Relaxed point defects in V2O5 (Pnma)

Each is one defect in a periodic cell, named by the atoms that it adds and removes. Nearby atoms may have rearranged, and its site needn't be the most stable one. Unless it was free, the lattice is the bulk crystal's, which may come from another functional.

Te in place of one V atom (O60TeV23, charge +1), loosely relaxed in r2SCAN+rVV10:
84
Lattice="0 0 9.849 9.8973 0 0 0 10.6659 0" pbc="T T T"
V 3.682 4.48 0.235
V 3.682 7.961 0.236
O 0.639 2.673 0.427
O 0.634 6.221 0.412
O 4.252 6.221 0.374
O 0.639 9.768 0.426
Te 3.776 0.887 0.452
O 4.333 2.717 0.524
O 4.334 9.724 0.525
V 0.701 0.888 1.027
V 0.668 4.444 1.041
V 0.668 7.998 1.041
O 7.193 2.736 1.06
O 7.106 6.221 1.081
O 7.193 9.706 1.061
O 2.398 4.445 1.466
O 2.398 7.998 1.466
O 2.368 0.887 1.731
O 4.842 0.888 2.318
O 9.742 0.888 2.374
O 9.804 4.452 2.443
O 9.804 7.99 2.442
O 4.881 4.528 2.467
O 4.881 7.913 2.466
O 7.284 0.888 3.477
O 7.351 4.426 3.475
O 7.351 8.016 3.474
V 5.587 0.888 3.801
O 2.146 2.703 3.789
O 2.102 6.221 3.766
O 2.146 9.738 3.79
V 5.638 4.459 3.873
V 5.638 7.984 3.872
O 5.52 2.645 4.424
O 5.52 9.797 4.423
O 9.195 2.66 4.519
O 5.608 6.221 4.532
O 9.181 6.221 4.548
O 9.196 9.781 4.519
V 8.657 0.887 4.716
V 8.644 4.441 4.734
V 8.644 8 4.734
V 1.25 2.674 5.106
V 1.244 6.221 5.107
V 1.25 9.768 5.107
O 0.695 0.887 5.256
O 4.324 0.888 5.331
O 0.689 4.442 5.295
O 0.689 7.999 5.295
O 4.354 4.438 5.401
O 4.354 8.004 5.401
V 4.249 2.658 5.993
V 4.274 6.221 6.015
V 4.249 9.784 5.993
O 7.796 0.888 6.052
O 7.765 4.426 6.064
O 7.765 8.015 6.064
O 2.535 2.65 6.374
O 2.546 6.221 6.354
O 2.535 9.792 6.374
O 0.087 9.776 7.35
O 4.995 2.62 7.411
O 0.087 2.665 7.351
O 0.084 6.22 7.353
O 4.994 6.221 7.445
O 4.995 9.823 7.411
O 7.498 2.62 8.338
O 7.498 9.823 8.338
O 7.494 6.22 8.352
O 2.822 4.417 8.745
O 2.822 8.025 8.746
V 9.233 2.661 8.757
V 9.22 6.22 8.757
V 9.233 9.78 8.757
O 2.604 0.887 8.946
O 9.291 0.888 9.365
O 5.651 4.443 9.449
O 9.264 4.44 9.372
O 5.652 7.999 9.449
O 9.264 8.001 9.371
O 5.626 0.888 9.549
V 6.265 2.724 9.613
V 6.22 6.22 9.605
V 6.266 9.717 9.615

Te in place of one V atom (O60TeV23, charge -1), loosely relaxed in r2SCAN+rVV10:
84
Lattice="0 0 9.849 9.8973 0 0 0 10.6659 0" pbc="T T T"
V 3.744 4.476 0.186
V 3.714 8.041 0.184
V 3.701 0.925 0.271
O 4.272 2.699 0.413
O 0.611 6.309 0.428
O 4.274 6.28 0.405
O 4.298 9.806 0.363
O 0.52 9.883 0.513
V 0.687 4.497 0.902
O 7.194 9.858 0.996
O 7.136 2.608 1.124
O 7.129 6.309 1.146
V 0.658 8.059 1.077
O 2.413 4.551 1.371
O 2.394 8.11 1.413
Te 0.554 0.942 1.482
O 2.477 0.781 1.576
O 9.832 4.229 2.304
O 4.932 0.882 2.473
O 4.868 4.443 2.474
O 4.908 8.028 2.478
O 9.857 8.062 2.515
O 0.028 0.266 3.065
O 7.369 4.439 3.401
O 7.388 0.823 3.452
O 7.382 8.046 3.489
O 2.025 2.513 3.768
O 2.152 6.269 3.762
V 5.684 0.88 3.885
V 5.661 4.446 3.86
V 5.663 8.012 3.887
O 2.2 9.701 4.014
O 9.2 2.614 4.508
O 5.618 2.662 4.49
O 5.593 6.222 4.479
O 9.215 6.189 4.481
O 5.586 9.776 4.517
V 8.665 4.404 4.65
V 8.654 0.832 4.751
V 8.609 7.933 4.81
O 9.099 9.689 4.942
V 1.22 2.609 5.15
V 1.257 6.194 5.082
O 0.712 4.419 5.203
V 1.239 9.731 5.292
O 4.326 0.888 5.382
O 4.342 4.438 5.351
O 0.691 7.941 5.356
O 4.318 7.999 5.385
O 0.681 0.857 5.476
O 7.66 0.978 6.005
V 4.285 2.669 5.982
O 7.767 4.429 5.97
V 4.256 6.22 5.976
V 4.246 9.782 6.009
O 7.624 7.763 6.056
O 2.56 2.692 6.346
O 2.532 6.174 6.352
O 2.554 9.769 6.522
O 0.044 2.803 7.189
O 5.018 2.68 7.4
O 4.994 6.215 7.389
O 0.021 6.277 7.382
O 0.122 9.704 7.422
O 5.036 9.785 7.397
O 7.462 9.736 8.274
O 7.48 2.846 8.394
O 7.431 6.334 8.384
O 2.962 4.483 8.646
V 9.292 2.745 8.655
O 2.864 8.003 8.683
O 2.789 0.927 8.814
V 9.154 6.306 8.792
V 9.162 9.861 8.767
O 9.162 0.99 9.128
O 5.651 0.927 9.436
O 9.139 4.571 9.377
O 5.687 4.497 9.541
O 5.655 8.044 9.479
O 9.224 8.083 9.461
V 6.255 2.698 9.64
V 6.216 9.828 9.573
V 6.208 6.274 9.689
O 0.813 2.939 9.845

Te in place of one V atom (O60TeV23, atomic moments summing to 0.9 μB), loosely relaxed in r2SCAN+rVV10:
84
Lattice="0 0 9.849 9.8973 0 0 0 10.6659 0" pbc="T T T"
V 3.708 4.449 0.181
V 3.707 7.998 0.18
O 4.264 6.223 0.347
O 0.638 2.744 0.408
O 4.259 2.676 0.407
O 0.643 6.222 0.361
O 0.646 9.7 0.398
O 4.257 9.77 0.403
V 3.754 0.891 0.517
Te 0.853 0.888 1.015
V 0.692 4.499 1.046
V 0.692 7.945 1.042
O 7.097 2.677 1.089
O 7.104 6.222 1.057
O 7.092 9.764 1.09
O 2.414 4.492 1.434
O 2.415 7.954 1.434
O 2.566 0.888 1.887
O 4.948 0.889 2.362
O 4.896 4.464 2.437
O 4.897 7.98 2.436
O 9.703 0.881 2.464
O 9.836 4.506 2.457
O 9.836 7.946 2.452
O 7.338 0.888 3.423
O 7.362 4.447 3.458
O 7.363 7.998 3.461
V 5.645 0.889 3.819
O 2.194 2.782 3.802
V 5.644 4.447 3.85
O 2.121 6.224 3.8
V 5.644 7.998 3.85
O 2.193 9.661 3.805
O 5.567 2.658 4.445
O 5.566 9.786 4.445
O 9.247 2.686 4.485
O 5.584 6.222 4.48
O 9.246 9.758 4.491
V 8.727 0.889 4.588
O 9.189 6.223 4.563
V 8.656 4.438 4.716
V 8.655 8.007 4.721
V 1.27 2.688 5.099
V 1.245 6.223 5.133
V 1.269 9.757 5.101
O 0.764 0.89 5.202
O 4.311 0.89 5.317
O 0.698 4.451 5.323
O 0.697 7.993 5.327
O 4.328 4.44 5.362
O 4.328 8.004 5.362
O 7.886 0.891 5.946
V 4.248 2.657 5.965
O 7.77 4.395 6.042
V 4.261 6.222 5.978
O 7.767 8.047 6.046
V 4.248 9.787 5.965
O 2.535 2.633 6.387
O 2.546 6.222 6.381
O 2.536 9.813 6.389
O 0.047 2.683 7.347
O 0.051 6.22 7.337
O 0.048 9.764 7.342
O 5.005 2.634 7.374
O 5.011 6.222 7.39
O 5.007 9.811 7.373
O 7.465 6.221 8.316
O 7.478 2.614 8.354
O 7.479 9.832 8.354
O 2.828 4.424 8.701
V 9.174 6.223 8.736
O 2.825 8.021 8.701
V 9.189 9.751 8.748
V 9.186 2.696 8.752
O 2.394 0.894 9.33
O 9.325 0.889 9.387
O 5.65 4.438 9.428
O 9.223 4.46 9.388
O 5.649 8.006 9.425
O 9.223 7.985 9.383
O 5.608 0.89 9.489
V 6.192 2.657 9.625
V 6.193 6.221 9.596
V 6.192 9.784 9.622

Te in place of one V atom (O60TeV23, charge +1), loosely relaxed in HSE06:
84
Lattice="0 0 9.849 9.8973 0 0 0 10.6659 0" pbc="T T T"
V 3.808 0.887 0.17
V 3.757 4.448 0.174
V 3.758 7.995 0.169
O 4.279 6.222 0.347
O 0.685 2.665 0.389
O 4.305 2.67 0.371
O 0.679 6.223 0.41
O 0.684 9.78 0.389
O 4.308 9.773 0.368
V 0.762 4.484 1.03
V 0.762 7.961 1.028
Te 0.652 0.891 1.092
O 7.099 2.684 1.127
O 7.064 6.22 1.143
O 7.106 9.76 1.119
O 2.47 0.887 1.432
O 2.456 4.428 1.422
O 2.457 8.019 1.415
O 4.887 0.883 2.424
O 9.876 4.451 2.387
O 9.88 7.996 2.388
O 4.932 4.475 2.456
O 4.931 7.978 2.462
O 9.614 0.887 2.569
O 7.286 0.887 3.57
O 7.355 4.442 3.557
O 7.356 8.005 3.557
O 2.017 2.659 3.715
O 2.042 6.22 3.726
O 2.022 9.79 3.717
V 5.573 0.889 3.852
V 5.631 4.45 3.871
V 5.633 7.997 3.876
O 5.508 2.669 4.444
O 5.558 6.222 4.487
O 5.511 9.776 4.452
O 9.158 2.679 4.608
O 9.172 6.222 4.584
O 9.161 9.766 4.608
V 8.628 0.889 4.764
V 8.63 4.451 4.813
V 8.632 7.995 4.812
V 1.206 2.665 5.061
V 1.226 6.222 5.067
V 1.209 9.782 5.062
O 0.677 0.89 5.277
O 4.278 0.889 5.325
O 0.68 4.448 5.272
O 4.315 4.45 5.345
O 0.683 7.997 5.27
O 4.319 7.995 5.355
V 4.225 2.671 5.937
V 4.228 9.776 5.943
V 4.25 6.221 5.962
O 7.829 0.888 6.114
O 7.795 4.466 6.143
O 7.797 7.982 6.142
O 2.507 2.677 6.291
O 2.528 6.22 6.297
O 2.509 9.772 6.293
O 4.973 2.658 7.327
O 4.974 9.796 7.333
O 0.037 2.668 7.381
O 0.064 6.22 7.386
O 4.986 6.215 7.359
O 0.04 9.781 7.381
O 7.499 2.645 8.404
O 7.53 6.218 8.437
O 7.5 9.803 8.398
O 2.928 0.886 8.722
O 2.888 4.434 8.717
O 2.894 8.009 8.709
V 9.191 2.717 8.759
V 9.236 6.222 8.778
V 9.19 9.728 8.757
O 9.302 0.889 9.429
O 9.346 4.441 9.383
O 9.344 8.003 9.381
O 5.693 0.889 9.482
O 5.691 4.445 9.469
O 5.695 7.998 9.468
V 6.217 2.68 9.679
V 6.223 6.221 9.669
V 6.22 9.764 9.674

Te in place of one V atom (O60TeV23, atomic moments summing to 0.9 μB), loosely relaxed in HSE06:
84
Lattice="0 0 9.849 9.8973 0 0 0 10.6659 0" pbc="T T T"
V 3.723 8.003 0.15
V 3.723 4.443 0.153
O 4.254 6.223 0.335
O 0.609 2.74 0.414
O 4.247 2.672 0.41
O 0.634 6.222 0.357
O 0.615 9.701 0.402
O 4.248 9.774 0.404
V 3.715 0.89 0.549
Te 0.852 0.886 0.949
V 0.702 4.498 1.026
V 0.703 7.947 1.021
O 7.028 2.664 1.127
O 7.037 6.222 1.105
O 7.028 9.784 1.124
O 2.414 4.482 1.384
O 2.415 7.968 1.381
O 2.509 0.884 1.884
O 4.962 0.886 2.419
O 9.682 0.877 2.377
O 9.863 4.521 2.416
O 9.863 7.933 2.411
O 4.92 4.473 2.485
O 4.921 7.982 2.489
O 7.342 0.887 3.487
O 7.373 4.452 3.518
O 7.373 7.997 3.522
O 2.157 2.791 3.747
V 5.655 0.891 3.848
O 2.084 6.221 3.757
O 2.159 9.645 3.752
V 5.657 4.45 3.877
V 5.658 8.001 3.881
O 5.565 2.662 4.455
O 9.253 2.687 4.488
O 5.584 6.224 4.493
O 5.566 9.786 4.462
O 9.253 9.754 4.495
V 8.751 0.887 4.61
O 9.2 6.221 4.576
V 8.677 4.438 4.747
V 8.676 8.002 4.751
V 1.274 2.687 5.038
V 1.274 9.754 5.042
V 1.249 6.221 5.087
O 0.784 0.888 5.158
O 4.327 0.891 5.319
O 0.713 4.451 5.29
O 0.714 7.99 5.295
O 4.349 4.444 5.36
O 4.35 8.005 5.366
V 4.247 2.661 5.944
V 4.247 9.789 5.948
O 7.968 0.888 5.973
V 4.267 6.223 5.962
O 7.835 4.403 6.072
O 7.835 8.033 6.077
O 2.535 2.651 6.314
O 2.552 6.219 6.317
O 2.536 9.801 6.318
O 4.976 2.638 7.34
O 4.976 9.818 7.344
O 0.013 2.697 7.372
O 0.032 6.216 7.372
O 4.997 6.219 7.359
O 0.012 9.748 7.366
O 7.476 2.641 8.409
O 7.466 6.218 8.391
O 7.476 9.811 8.406
O 2.886 4.423 8.675
O 2.888 8.021 8.671
V 9.169 2.705 8.759
V 9.176 6.22 8.754
V 9.17 9.738 8.754
O 2.267 0.892 9.371
O 9.349 0.888 9.365
O 9.257 4.459 9.386
O 9.257 7.984 9.38
O 5.659 0.891 9.46
O 5.646 4.436 9.455
O 5.648 8.01 9.453
V 6.176 6.223 9.641
V 6.165 2.643 9.667
V 6.166 9.805 9.664

Te in place of one V atom (O60TeV23, charge -1), loosely relaxed in HSE06:
84
Lattice="0 0 9.849 9.8973 0 0 0 10.6659 0" pbc="T T T"
V 3.746 4.486 0.143
V 3.72 8.052 0.148
V 3.703 0.938 0.222
O 4.28 9.821 0.348
O 4.258 2.709 0.383
O 0.595 6.31 0.418
O 4.263 6.294 0.39
O 0.499 9.902 0.51
V 0.698 4.488 0.856
V 0.652 8.06 1.048
O 7.112 9.87 1.077
O 7.086 2.641 1.168
O 7.079 6.31 1.2
O 2.421 4.549 1.31
O 2.38 8.124 1.346
O 2.478 0.813 1.513
Te 0.559 0.947 1.472
O 9.858 4.191 2.231
O 4.944 0.881 2.512
O 4.9 4.442 2.516
O 4.922 8.027 2.521
O 9.867 8.029 2.467
O 0.042 0.273 3.045
O 7.379 0.824 3.513
O 7.382 4.425 3.48
O 7.38 8.022 3.553
O 2.107 6.231 3.708
O 2.013 2.498 3.752
V 5.678 0.873 3.906
V 5.672 4.438 3.887
V 5.661 8.006 3.911
O 2.189 9.672 3.964
O 9.219 2.609 4.515
O 5.603 2.654 4.498
O 5.584 6.216 4.486
O 9.227 6.172 4.491
O 5.569 9.77 4.524
V 8.689 4.394 4.702
V 8.681 0.82 4.763
V 8.627 7.917 4.839
O 9.11 9.672 4.922
V 1.258 6.181 5.029
V 1.224 2.592 5.116
O 0.729 4.406 5.19
V 1.237 9.718 5.218
O 4.355 4.432 5.349
O 0.703 7.928 5.32
O 4.325 0.882 5.376
O 4.325 7.993 5.379
O 0.702 0.846 5.45
O 7.764 0.973 6.042
V 4.274 2.663 5.964
O 7.846 4.435 6.027
V 4.255 6.212 5.953
V 4.226 9.776 5.985
O 7.706 7.745 6.1
O 2.557 2.681 6.306
O 2.533 6.166 6.284
O 2.528 9.753 6.456
O 0.013 2.806 7.219
O 4.997 2.676 7.362
O 4.974 6.212 7.351
O 9.896 6.311 7.423
O 0.077 9.726 7.45
O 4.997 9.788 7.357
O 7.445 9.767 8.359
O 7.462 2.838 8.466
O 7.422 6.355 8.46
O 2.991 4.505 8.615
O 2.92 8.025 8.646
V 9.282 2.746 8.668
O 2.838 0.94 8.762
V 9.148 6.319 8.814
V 9.151 9.887 8.786
O 9.158 1.004 9.132
O 9.149 4.575 9.363
O 5.647 0.935 9.468
O 5.651 8.057 9.519
O 9.231 8.099 9.468
O 5.682 4.511 9.574
V 6.199 9.841 9.64
V 6.242 2.711 9.688
V 6.198 6.285 9.745
O 0.823 2.928 9.816

Br in place of one O atom (BrO59V24, charge +1), loosely relaxed in r2SCAN+rVV10:
84
Lattice="0 0 9.849 9.8973 0 0 0 10.6659 0" pbc="T T T"
V 3.882 0.89 0.051
V 3.714 4.457 0.19
V 3.714 7.989 0.189
O 4.308 2.656 0.308
O 4.309 9.788 0.307
O 0.564 2.627 0.42
O 4.247 6.222 0.416
O 0.563 9.814 0.42
O 0.651 6.22 0.471
V 0.367 0.887 0.993
O 7.174 2.636 0.96
O 7.175 9.804 0.958
V 0.687 4.433 1.056
O 7.107 6.223 1.12
V 0.686 8.006 1.056
O 2.409 4.322 1.425
O 2.409 8.121 1.424
Br 2.505 0.887 2.03
O 5.113 0.888 2.369
O 9.526 0.888 2.396
O 4.894 4.41 2.418
O 4.894 8.033 2.419
O 9.845 4.412 2.468
O 9.846 8.028 2.469
O 7.357 4.399 3.464
O 7.357 8.044 3.464
O 7.39 0.887 3.62
V 5.632 4.436 3.839
O 2.061 6.222 3.778
V 5.633 8.006 3.839
V 5.668 0.888 3.877
O 2.172 2.854 3.934
O 2.175 9.588 3.936
O 5.56 6.221 4.436
O 5.549 2.66 4.47
O 9.173 6.221 4.53
O 5.548 9.782 4.47
O 9.2 2.67 4.628
O 9.201 9.771 4.628
V 8.619 4.452 4.751
V 8.62 7.99 4.75
V 8.682 0.888 4.863
V 1.23 6.221 5.139
V 1.24 2.714 5.224
V 1.241 9.729 5.225
O 0.756 0.888 5.259
O 4.273 0.888 5.332
O 4.314 4.441 5.35
O 0.651 4.469 5.387
O 0.652 7.973 5.389
O 4.313 8 5.351
V 4.238 2.669 5.976
V 4.266 6.221 5.968
V 4.237 9.773 5.976
O 7.706 4.494 6.055
O 7.706 7.948 6.054
O 7.849 0.888 6.221
O 2.548 6.22 6.363
O 2.54 2.654 6.47
O 2.54 9.789 6.471
O 0.102 2.678 7.369
O 5.03 2.67 7.369
O 0.082 6.22 7.392
O 5.025 6.22 7.376
O 0.1 9.764 7.368
O 5.03 9.774 7.368
O 7.486 2.795 8.238
O 7.486 9.648 8.236
O 7.502 6.22 8.384
V 9.172 2.698 8.734
O 2.849 4.488 8.704
O 2.847 7.958 8.703
V 9.17 9.744 8.733
O 2.707 0.89 8.826
V 9.219 6.221 8.793
O 5.709 0.889 9.277
O 9.099 0.888 9.305
O 9.274 4.448 9.409
O 5.656 4.461 9.447
O 5.655 7.982 9.445
O 9.274 7.993 9.408
V 6.233 2.701 9.52
V 6.232 9.742 9.52
V 6.224 6.221 9.642

Br in place of one O atom (BrO59V24, charge -1), relaxed in r2SCAN+rVV10:
84
Lattice="0 0 9.849 9.8973 0 0 0 10.6659 0" pbc="T T T"
V 3.877 0.893 0.02
V 3.719 4.454 0.148
V 3.716 7.998 0.147
O 4.298 2.663 0.315
O 4.298 9.784 0.31
O 0.562 2.631 0.426
O 4.252 6.224 0.406
O 0.565 9.81 0.426
O 0.64 6.221 0.452
V 0.358 0.886 1.017
O 7.158 2.632 1.007
O 7.161 9.807 1.001
V 0.674 4.427 1.05
V 0.674 8.012 1.051
O 7.092 6.22 1.166
O 2.408 4.365 1.378
O 2.408 8.082 1.38
Br 2.51 0.892 2.008
O 5.117 0.886 2.377
O 9.54 0.886 2.44
O 4.893 4.407 2.427
O 4.893 8.036 2.428
O 9.858 4.416 2.484
O 9.858 8.025 2.484
O 7.36 4.403 3.471
O 7.36 8.04 3.468
O 7.39 0.889 3.624
V 5.634 4.434 3.846
O 2.08 6.22 3.789
V 5.634 8.006 3.846
V 5.67 0.887 3.884
O 2.174 2.856 3.933
O 2.176 9.589 3.932
O 5.575 6.22 4.445
O 5.566 2.661 4.482
O 9.176 6.222 4.521
O 5.568 9.78 4.484
O 9.202 2.673 4.616
O 9.204 9.77 4.615
V 8.63 7.991 4.747
V 8.629 4.453 4.75
V 8.693 0.889 4.856
V 1.228 6.22 5.141
V 1.236 2.712 5.222
V 1.238 9.728 5.221
O 0.76 0.888 5.267
O 4.26 0.888 5.321
O 4.299 4.443 5.34
O 4.299 8 5.34
O 0.655 4.47 5.396
O 0.657 7.971 5.394
V 4.237 2.669 5.97
V 4.263 6.222 5.96
O 7.709 7.953 6.05
V 4.237 9.774 5.97
O 7.709 4.491 6.054
O 7.85 0.887 6.209
O 2.545 6.22 6.365
O 2.54 2.653 6.462
O 2.539 9.787 6.462
O 0.095 2.673 7.355
O 5.028 2.668 7.363
O 0.065 6.222 7.378
O 5.028 6.222 7.363
O 0.095 9.771 7.355
O 5.028 9.773 7.363
O 7.484 2.763 8.277
O 7.485 9.673 8.273
O 7.494 6.221 8.425
V 9.182 2.697 8.738
O 2.86 4.479 8.653
O 2.855 7.966 8.654
V 9.182 9.75 8.738
O 2.704 0.89 8.789
V 9.218 6.224 8.795
O 5.71 0.887 9.275
O 9.106 0.888 9.317
O 9.259 4.447 9.405
O 5.672 4.459 9.436
O 5.67 7.981 9.438
O 9.259 7.997 9.406
V 6.226 2.693 9.557
V 6.227 9.742 9.552
V 6.209 6.217 9.684

Br in place of one O atom (BrO59V24, atomic moments summing to 1 μB), loosely relaxed in r2SCAN+rVV10:
84
Lattice="0 0 9.849 9.8973 0 0 0 10.6659 0" pbc="T T T"
V 3.857 0.888 0.07
V 3.715 4.448 0.158
V 3.715 7.994 0.158
O 4.307 2.669 0.329
O 4.308 9.772 0.326
O 0.559 2.643 0.428
O 0.63 6.222 0.447
O 4.266 6.221 0.397
O 0.56 9.799 0.426
V 0.344 0.887 1.034
O 7.162 2.636 1.006
O 7.163 9.805 1.004
V 0.671 4.425 1.051
O 7.104 6.22 1.148
V 0.672 8.015 1.051
O 2.406 4.371 1.386
O 2.407 8.072 1.387
Br 2.498 0.888 2.033
O 5.123 0.887 2.365
O 4.888 4.429 2.438
O 4.889 8.014 2.438
O 9.522 0.889 2.457
O 9.859 4.424 2.487
O 9.859 8.018 2.486
O 7.358 4.396 3.454
O 7.359 8.047 3.453
O 7.382 0.888 3.629
V 5.637 4.439 3.849
O 2.08 6.221 3.807
V 5.638 8.004 3.849
V 5.663 0.888 3.875
O 2.196 2.868 3.955
O 2.197 9.574 3.956
O 5.545 2.661 4.467
O 5.579 6.221 4.457
O 9.178 6.221 4.529
O 5.545 9.781 4.467
O 9.219 2.674 4.612
O 9.22 9.769 4.611
V 8.632 4.449 4.729
V 8.632 7.993 4.729
V 8.71 0.888 4.833
V 1.247 2.716 5.233
V 1.235 6.222 5.159
V 1.247 9.727 5.232
O 0.776 0.888 5.255
O 4.262 0.888 5.322
O 4.312 4.444 5.356
O 0.656 4.47 5.395
O 0.656 7.973 5.395
O 4.311 7.998 5.356
V 4.229 2.667 5.972
O 7.717 4.478 6.035
V 4.265 6.221 5.975
O 7.718 7.966 6.035
V 4.229 9.775 5.972
O 7.902 0.888 6.206
O 2.549 6.221 6.384
O 2.538 2.65 6.485
O 2.539 9.793 6.485
O 0.092 2.677 7.364
O 5.032 2.659 7.355
O 0.069 6.222 7.382
O 5.029 6.221 7.376
O 0.094 9.766 7.364
O 5.034 9.783 7.355
O 7.481 2.763 8.274
O 7.483 9.677 8.273
O 7.49 6.22 8.401
V 9.177 2.696 8.745
O 2.861 4.472 8.661
O 2.86 7.969 8.662
V 9.179 9.751 8.745
O 2.684 0.888 8.838
V 9.211 6.224 8.791
O 5.703 0.888 9.306
O 9.104 0.889 9.315
O 9.251 4.449 9.4
O 5.677 4.456 9.447
O 5.678 7.984 9.447
O 9.25 7.995 9.401
V 6.226 2.693 9.561
V 6.227 9.747 9.559
V 6.215 6.22 9.671

Br in place of one O atom (BrO59V24, charge +1), loosely relaxed in HSE06:
84
Lattice="0 0 9.849 9.8973 0 0 0 10.6659 0" pbc="T T T"
V 3.717 4.439 0.208
V 3.719 7.992 0.208
O 4.224 6.218 0.338
O 0.631 6.22 0.437
V 3.822 0.884 0.543
O 4.274 2.635 0.468
O 0.609 2.657 0.484
O 0.614 9.785 0.478
O 4.272 9.805 0.466
V 0.656 0.886 1.063
V 0.69 4.452 1.056
V 0.692 7.991 1.053
O 7.077 2.684 1.158
O 7.013 6.217 1.161
O 7.076 9.759 1.159
O 2.412 4.444 1.417
O 2.413 7.999 1.418
O 2.418 0.885 1.526
O 4.89 0.886 2.432
O 9.787 0.882 2.429
O 9.841 4.469 2.439
O 9.841 7.98 2.435
O 4.916 4.459 2.475
O 4.917 7.984 2.473
O 7.345 0.884 3.541
O 7.376 4.444 3.521
O 7.376 8.001 3.524
O 2.039 2.669 3.666
O 2.08 6.219 3.739
O 2.046 9.774 3.672
V 5.644 0.887 3.848
V 5.663 4.453 3.863
V 5.662 7.989 3.863
O 5.579 2.656 4.451
O 5.587 6.221 4.472
O 5.577 9.785 4.452
O 9.187 2.661 4.568
O 9.195 6.221 4.584
O 9.189 9.78 4.569
V 8.666 0.886 4.787
V 8.659 4.448 4.772
V 8.661 7.994 4.773
V 1.236 2.672 5.013
V 1.238 9.77 5.016
V 1.25 6.22 5.07
O 0.71 0.888 5.254
O 4.355 0.887 5.323
O 0.704 4.441 5.258
O 4.372 4.446 5.348
O 0.707 8 5.258
O 4.369 7.996 5.348
V 4.284 2.674 5.928
V 4.284 9.767 5.929
V 4.275 6.22 5.958
O 7.829 0.885 6.112
O 7.815 4.442 6.094
O 7.819 8.002 6.098
O 2.553 2.687 6.221
O 2.553 9.756 6.227
O 2.554 6.216 6.298
O 4.985 2.651 7.34
O 4.987 9.792 7.341
O 0.056 6.215 7.429
O 5.001 6.22 7.355
O 0.062 2.648 7.461
O 0.061 9.798 7.455
O 7.484 2.657 8.443
O 7.485 9.784 8.443
Br 2.601 0.89 8.497
O 7.487 6.219 8.461
O 2.901 4.349 8.72
O 2.903 8.08 8.72
V 9.2 2.667 8.837
V 9.211 6.219 8.815
V 9.202 9.774 8.833
O 9.281 4.442 9.426
O 9.285 8 9.42
O 9.245 0.887 9.459
O 5.643 4.43 9.508
O 5.643 8.01 9.511
O 5.657 0.887 9.571
V 6.223 2.674 9.691
V 6.187 6.219 9.677
V 6.224 9.768 9.691

Br in place of one O atom (BrO59V24, atomic moments summing to 1 μB), loosely relaxed in HSE06:
84
Lattice="0 0 9.849 9.8973 0 0 0 10.6659 0" pbc="T T T"
V 3.731 4.426 0.189
V 3.734 8.003 0.189
O 4.238 6.218 0.327
O 0.633 6.221 0.422
O 0.568 2.677 0.491
O 4.303 2.661 0.488
O 0.574 9.765 0.487
O 4.304 9.778 0.481
V 3.841 0.879 0.584
V 0.692 7.993 1.047
V 0.664 0.887 1.079
V 0.69 4.449 1.05
O 7.097 2.686 1.169
O 7.017 6.218 1.169
O 7.101 9.756 1.166
O 2.416 4.456 1.396
O 2.418 7.989 1.395
O 2.327 0.895 1.58
O 9.764 0.884 2.444
O 9.854 4.485 2.444
O 9.854 7.962 2.441
O 4.889 0.884 2.466
O 4.913 4.475 2.493
O 4.915 7.971 2.493
O 7.346 0.883 3.527
O 7.38 4.444 3.506
O 7.38 8.001 3.508
O 2.051 2.689 3.684
O 2.057 9.756 3.687
O 2.087 6.218 3.754
V 5.648 0.887 3.869
V 5.67 4.456 3.872
V 5.67 7.987 3.873
O 5.584 2.659 4.464
O 5.607 6.221 4.488
O 5.584 9.782 4.467
O 9.192 2.665 4.557
O 9.194 6.221 4.574
O 9.196 9.776 4.556
V 8.679 0.886 4.75
V 8.663 4.447 4.756
V 8.665 7.994 4.757
V 1.239 2.674 5.024
V 1.242 9.768 5.026
V 1.248 6.22 5.08
O 0.723 0.887 5.25
O 4.344 0.887 5.335
O 0.698 4.446 5.261
O 4.366 4.449 5.343
O 0.701 7.994 5.26
O 4.365 7.992 5.345
V 4.276 2.674 5.935
V 4.277 9.767 5.937
V 4.272 6.22 5.955
O 7.838 0.884 6.075
O 7.806 4.442 6.071
O 7.811 8.001 6.074
O 2.547 2.72 6.231
O 2.548 9.72 6.236
O 2.553 6.217 6.308
O 4.99 2.668 7.335
O 5.005 6.218 7.347
O 4.992 9.774 7.337
O 0.049 2.667 7.443
O 0.049 6.216 7.411
O 0.052 9.778 7.438
O 7.484 2.695 8.441
O 7.488 9.743 8.438
Br 2.524 0.889 8.512
O 7.486 6.218 8.458
O 2.913 4.348 8.701
O 2.915 8.082 8.7
V 9.196 2.664 8.827
V 9.21 6.219 8.804
V 9.2 9.777 8.824
O 9.244 0.887 9.426
O 9.28 4.452 9.418
O 9.285 7.989 9.413
O 5.745 0.885 9.527
O 5.655 4.435 9.503
O 5.657 8.003 9.504
V 6.227 2.657 9.71
V 6.188 6.219 9.685
V 6.232 9.784 9.706
